Relaxed structures from a DFT study of the reaction SiH3* → SiH2* + H* (further dissociation; following SiH4 → SiH3* + H*; the grafted Si is bonded to three Ir of the surface) on bare Ir(111)

They can include metastable forms and reference structures, such as a clean host or a free molecule. Learned potentials proposed many of the starting structures, and made any amorphous part.

A slab (H4Ir64Si), relaxed in r2SCAN+rVV10 with the first 32 atoms held:
69
Lattice="10.8437 0 0 -5.4218 9.3909 0 0 0 22.5" pbc="T T F"
Ir 0 1.565 6
Ir 2.711 1.565 6
Ir 5.422 1.565 6
Ir 8.133 1.565 6
Ir -1.355 3.913 6
Ir 1.355 3.913 6
Ir 4.066 3.913 6
Ir 6.777 3.913 6
Ir -2.711 6.261 6
Ir 0 6.261 6
Ir 2.711 6.261 6
Ir 5.422 6.261 6
Ir -4.066 8.608 6
Ir -1.355 8.608 6
Ir 1.355 8.608 6
Ir 4.066 8.608 6
Ir 1.355 0.783 8.213
Ir 4.066 0.783 8.213
Ir 6.777 0.783 8.213
Ir 9.488 0.783 8.213
Ir 0 3.13 8.213
Ir 2.711 3.13 8.213
Ir 5.422 3.13 8.213
Ir 8.133 3.13 8.213
Ir -1.356 5.478 8.213
Ir 1.355 5.478 8.213
Ir 4.066 5.478 8.213
Ir 6.777 5.478 8.213
Ir -2.711 7.826 8.213
Ir 0 7.826 8.213
Ir 2.711 7.826 8.213
Ir 5.422 7.826 8.213
Ir 0 0.012 10.392
Ir 2.71 0.016 10.39
Ir 5.419 0.009 10.387
Ir 8.132 0.003 10.385
Ir -1.352 2.353 10.389
Ir 1.36 2.365 10.4
Ir 4.06 2.369 10.411
Ir 6.771 2.351 10.387
Ir 0.001 4.695 10.391
Ir 2.706 4.686 10.422
Ir 5.413 4.694 10.396
Ir 8.133 4.692 10.395
Ir -1.353 7.039 10.385
Ir 1.359 7.031 10.391
Ir 4.061 7.03 10.392
Ir 6.773 7.039 10.386
Ir -0.008 1.52 12.564
Ir 2.716 1.526 12.568
Ir 5.442 1.538 12.564
Ir 8.132 1.552 12.564
Ir -1.374 3.916 12.595
Ir 6.811 3.907 12.559
Ir -2.708 6.268 12.564
Ir -0.01 6.293 12.557
Ir 2.719 6.299 12.575
Ir 5.44 6.282 12.56
Ir -4.059 8.601 12.564
Ir -1.354 8.605 12.563
Ir 1.36 8.606 12.562
Ir 4.069 8.604 12.563
Ir 1.336 3.909 12.713
Ir 4.126 3.899 12.772
H 0.033 3.746 13.818
H 4.702 3.907 14.269
Si 2.658 4.041 14.624
H 2.7 5.29 15.438
H 2.642 2.91 15.592

A slab (H4Ir64Si), relaxed in r2SCAN+rVV10 with the first 32 atoms held:
69
Lattice="10.8437 0 0 -5.4218 9.3909 0 0 0 22.5" pbc="T T F"
Ir 0 1.565 6
Ir 2.711 1.565 6
Ir 5.422 1.565 6
Ir 8.133 1.565 6
Ir -1.356 3.913 6
Ir 1.356 3.913 6
Ir 4.066 3.913 6
Ir 6.777 3.913 6
Ir -2.711 6.261 6
Ir 0 6.261 6
Ir 2.711 6.261 6
Ir 5.422 6.261 6
Ir -4.066 8.608 6
Ir -1.356 8.608 6
Ir 1.356 8.608 6
Ir 4.066 8.608 6
Ir 1.356 0.783 8.214
Ir 4.066 0.783 8.214
Ir 6.777 0.783 8.214
Ir 9.488 0.783 8.214
Ir 0 3.13 8.214
Ir 2.711 3.13 8.214
Ir 5.422 3.13 8.214
Ir 8.133 3.13 8.214
Ir -1.356 5.478 8.214
Ir 1.356 5.478 8.214
Ir 4.066 5.478 8.214
Ir 6.777 5.478 8.214
Ir -2.711 7.826 8.214
Ir 0 7.826 8.214
Ir 2.711 7.826 8.214
Ir 5.422 7.826 8.214
Ir 2.708 0.008 10.386
Ir 10.835 0.005 10.399
Ir 6.774 2.35 10.383
Ir -1.354 2.355 10.387
Ir 1.356 2.356 10.392
Ir 4.054 2.361 10.391
Ir -2.707 4.695 10.388
Ir 0.019 4.693 10.411
Ir 2.703 4.7 10.419
Ir 5.405 4.7 10.391
Ir -1.345 7.037 10.391
Ir 1.367 7.029 10.412
Ir 4.06 7.039 10.392
Ir 6.769 7.043 10.385
Ir 0.003 9.387 10.389
Ir 2.706 9.386 10.386
Ir -0.014 1.545 12.56
Ir 2.725 1.542 12.56
Ir 5.42 1.569 12.561
Ir 8.123 1.57 12.564
Ir -1.393 3.913 12.563
Ir 4.096 3.896 12.572
Ir 6.774 3.912 12.562
Ir -2.713 6.266 12.564
Ir -0.034 6.28 12.57
Ir 5.449 6.261 12.56
Ir -4.06 8.605 12.564
Ir -1.362 8.608 12.564
Ir 1.337 8.64 12.563
Ir 4.076 8.631 12.559
Ir 1.314 3.868 12.765
Ir 2.729 6.319 12.764
H 1.009 3.275 14.223
H 3.081 6.872 14.228
Si 2.067 5.067 14.631
H 3.123 4.458 15.484
H 1.057 5.65 15.555

A slab (H4Ir64Si), relaxed in r2SCAN+rVV10 with the first 32 atoms held:
69
Lattice="10.8437 0 0 -5.4218 9.3909 0 0 0 22.5" pbc="T T F"
Ir 0 1.565 6
Ir 2.711 1.565 6
Ir 5.422 1.565 6
Ir 8.133 1.565 6
Ir -1.355 3.913 6
Ir 1.355 3.913 6
Ir 4.066 3.913 6
Ir 6.777 3.913 6
Ir -2.711 6.261 6
Ir 0 6.261 6
Ir 2.711 6.261 6
Ir 5.422 6.261 6
Ir -4.066 8.608 6
Ir -1.355 8.608 6
Ir 1.355 8.608 6
Ir 4.066 8.608 6
Ir 1.355 0.783 8.213
Ir 4.066 0.783 8.213
Ir 6.777 0.783 8.213
Ir 9.488 0.783 8.213
Ir 0 3.13 8.213
Ir 2.711 3.13 8.213
Ir 5.422 3.13 8.213
Ir 8.133 3.13 8.213
Ir -1.356 5.478 8.213
Ir 1.355 5.478 8.213
Ir 4.066 5.478 8.213
Ir 6.777 5.478 8.213
Ir -2.711 7.826 8.213
Ir 0 7.826 8.213
Ir 2.711 7.826 8.213
Ir 5.422 7.826 8.213
Ir -0.004 0.01 10.385
Ir 2.713 0.007 10.396
Ir 6.772 2.35 10.385
Ir -1.352 2.361 10.391
Ir 1.351 2.353 10.387
Ir 4.057 2.355 10.391
Ir -2.701 4.701 10.393
Ir 0.01 4.699 10.417
Ir 2.696 4.696 10.4
Ir 5.409 4.694 10.389
Ir -4.064 7.045 10.386
Ir -1.352 7.037 10.396
Ir 1.338 7.031 10.409
Ir 4.05 7.039 10.391
Ir -0.004 9.389 10.386
Ir 2.702 9.389 10.387
Ir -0.017 1.54 12.56
Ir 2.711 1.536 12.585
Ir 5.438 1.565 12.564
Ir 8.131 1.57 12.562
Ir -1.394 3.899 12.582
Ir 4.107 3.928 12.587
Ir 6.772 3.915 12.562
Ir -2.741 6.268 12.559
Ir 2.739 6.293 12.567
Ir 5.423 6.269 12.562
Ir -4.073 8.608 12.563
Ir -1.368 8.634 12.559
Ir 1.368 8.637 12.563
Ir 4.07 8.611 12.562
Ir 1.351 3.898 12.68
Ir -0.02 6.32 12.771
H 2.657 3.135 13.652
H -0.25 6.813 14.278
Si 0.434 4.867 14.587
H -0.752 4.287 15.293
H 1.36 5.332 15.657

A slab (H4Ir64Si), relaxed in r2SCAN+rVV10 with the first 32 atoms held:
69
Lattice="10.8437 0 0 -5.4218 9.3909 0 0 0 22.5" pbc="T T F"
Ir 0 1.565 6
Ir 2.711 1.565 6
Ir 5.422 1.565 6
Ir 8.133 1.565 6
Ir -1.355 3.913 6
Ir 1.355 3.913 6
Ir 4.066 3.913 6
Ir 6.777 3.913 6
Ir -2.711 6.261 6
Ir 0 6.261 6
Ir 2.711 6.261 6
Ir 5.422 6.261 6
Ir -4.066 8.608 6
Ir -1.355 8.608 6
Ir 1.355 8.608 6
Ir 4.066 8.608 6
Ir 1.355 0.783 8.213
Ir 4.066 0.783 8.213
Ir 6.777 0.783 8.213
Ir 9.488 0.783 8.213
Ir 0 3.13 8.213
Ir 2.711 3.13 8.213
Ir 5.422 3.13 8.213
Ir 8.133 3.13 8.213
Ir -1.356 5.478 8.213
Ir 1.355 5.478 8.213
Ir 4.066 5.478 8.213
Ir 6.777 5.478 8.213
Ir -2.711 7.826 8.213
Ir 0 7.826 8.213
Ir 2.711 7.826 8.213
Ir 5.422 7.826 8.213
Ir -0.003 0.016 10.386
Ir 2.716 0.006 10.391
Ir 8.122 0.006 10.392
Ir -1.352 2.362 10.396
Ir 1.346 2.361 10.396
Ir 4.06 2.351 10.388
Ir 6.777 2.351 10.388
Ir -2.7 4.697 10.396
Ir -0.002 4.696 10.422
Ir 2.694 4.697 10.395
Ir 5.42 4.688 10.392
Ir -4.058 7.038 10.386
Ir -1.351 7.032 10.396
Ir 1.345 7.033 10.396
Ir 4.051 7.038 10.386
Ir -0.003 9.389 10.388
Ir 0 1.514 12.562
Ir 2.719 1.527 12.585
Ir 8.124 1.527 12.585
Ir 5.421 1.565 12.564
Ir 4.104 3.926 12.584
Ir 6.742 3.926 12.583
Ir -2.754 6.285 12.56
Ir 2.755 6.285 12.562
Ir 5.423 6.269 12.561
Ir -4.073 8.603 12.561
Ir -1.384 8.633 12.585
Ir 1.384 8.635 12.585
Ir 4.076 8.603 12.561
Ir -1.391 3.892 12.688
Ir 1.39 3.893 12.685
Ir 0 6.299 12.686
H 2.66 3.152 13.679
H 8.198 3.153 13.686
H 0.004 7.769 13.679
Si 0.003 4.695 14.355
H 0.002 4.694 15.84

A slab (H4Ir64Si), relaxed in r2SCAN+rVV10 with the first 32 atoms held:
69
Lattice="10.8437 0 0 -5.4218 9.3909 0 0 0 22.5" pbc="T T F"
Ir 0 1.565 6
Ir 2.711 1.565 6
Ir 5.422 1.565 6
Ir 8.133 1.565 6
Ir -1.355 3.913 6
Ir 1.355 3.913 6
Ir 4.066 3.913 6
Ir 6.777 3.913 6
Ir -2.711 6.261 6
Ir 0 6.261 6
Ir 2.711 6.261 6
Ir 5.422 6.261 6
Ir -4.066 8.608 6
Ir -1.355 8.608 6
Ir 1.355 8.608 6
Ir 4.066 8.608 6
Ir 1.355 0.783 8.213
Ir 4.066 0.783 8.213
Ir 6.777 0.783 8.213
Ir 9.488 0.783 8.213
Ir 0 3.13 8.213
Ir 2.711 3.13 8.213
Ir 5.422 3.13 8.213
Ir 8.133 3.13 8.213
Ir -1.356 5.478 8.213
Ir 1.355 5.478 8.213
Ir 4.066 5.478 8.213
Ir 6.777 5.478 8.213
Ir -2.711 7.826 8.213
Ir 0 7.826 8.213
Ir 2.711 7.826 8.213
Ir 5.422 7.826 8.213
Ir -0.003 0.018 10.384
Ir 2.713 0.009 10.389
Ir 5.419 -0.001 10.383
Ir 8.125 0.008 10.392
Ir -1.352 2.367 10.394
Ir 1.347 2.362 10.395
Ir 4.059 2.354 10.388
Ir 6.777 2.356 10.385
Ir -2.702 4.699 10.398
Ir -0.002 4.693 10.424
Ir 2.696 4.697 10.397
Ir 5.42 4.691 10.392
Ir -4.059 7.039 10.385
Ir -1.346 7.028 10.405
Ir 1.34 7.027 10.404
Ir 4.051 7.037 10.385
Ir -0.009 1.522 12.561
Ir 2.718 1.529 12.584
Ir 8.128 1.53 12.557
Ir 5.428 1.557 12.562
Ir 4.112 3.926 12.585
Ir 6.744 3.918 12.601
Ir -2.749 6.305 12.556
Ir 2.747 6.292 12.561
Ir 5.419 6.277 12.56
Ir -4.075 8.611 12.56
Ir -1.37 8.637 12.559
Ir 1.369 8.634 12.56
Ir 4.073 8.605 12.561
Ir -1.411 3.88 12.706
Ir 1.392 3.894 12.669
Ir 0 6.353 12.765
H 2.697 3.157 13.66
H 8.147 3.794 13.831
Si 0.017 4.626 14.349
H -0.009 6.833 14.287
H 0.007 4.667 15.83

A slab (H4Ir64Si), relaxed in r2SCAN+rVV10 with the first 32 atoms held:
69
Lattice="10.8437 0 0 -5.4218 9.3909 0 0 0 22.5" pbc="T T F"
Ir 0 1.565 6
Ir 2.711 1.565 6
Ir 5.422 1.565 6
Ir 8.133 1.565 6
Ir -1.356 3.913 6
Ir 1.356 3.913 6
Ir 4.066 3.913 6
Ir 6.777 3.913 6
Ir -2.711 6.261 6
Ir 0 6.261 6
Ir 2.711 6.261 6
Ir 5.422 6.261 6
Ir -4.066 8.608 6
Ir -1.356 8.608 6
Ir 1.356 8.608 6
Ir 4.066 8.608 6
Ir 1.356 0.783 8.214
Ir 4.066 0.783 8.214
Ir 6.777 0.783 8.214
Ir 9.488 0.783 8.214
Ir 0 3.13 8.214
Ir 2.711 3.13 8.214
Ir 5.422 3.13 8.214
Ir 8.133 3.13 8.214
Ir -1.356 5.478 8.214
Ir 1.356 5.478 8.214
Ir 4.066 5.478 8.214
Ir 6.777 5.478 8.214
Ir -2.711 7.826 8.214
Ir 0 7.826 8.214
Ir 2.711 7.826 8.214
Ir 5.422 7.826 8.214
Ir -0.003 0.018 10.385
Ir 2.715 0.008 10.39
Ir 5.419 0 10.384
Ir 8.125 0.008 10.391
Ir -1.353 2.363 10.396
Ir 1.346 2.362 10.395
Ir 4.06 2.354 10.389
Ir 6.778 2.354 10.389
Ir -2.701 4.7 10.395
Ir -0.001 4.692 10.423
Ir 2.696 4.699 10.395
Ir 5.42 4.689 10.392
Ir -4.058 7.04 10.387
Ir -1.346 7.029 10.406
Ir 1.341 7.03 10.405
Ir 4.052 7.04 10.387
Ir 0 1.518 12.561
Ir 2.716 1.531 12.585
Ir 8.125 1.531 12.586
Ir 5.422 1.556 12.563
Ir 4.106 3.928 12.587
Ir 6.738 3.93 12.586
Ir -2.748 6.293 12.561
Ir 2.749 6.294 12.562
Ir 5.423 6.273 12.561
Ir -4.072 8.608 12.561
Ir -1.371 8.637 12.559
Ir 1.371 8.638 12.56
Ir 4.075 8.607 12.561
Ir -1.397 3.898 12.676
Ir 1.396 3.897 12.675
Ir 0 6.353 12.762
H 2.692 3.167 13.669
H 8.168 3.165 13.676
Si 0.001 4.631 14.348
H 0.007 6.836 14.284
H -0.002 4.665 15.829
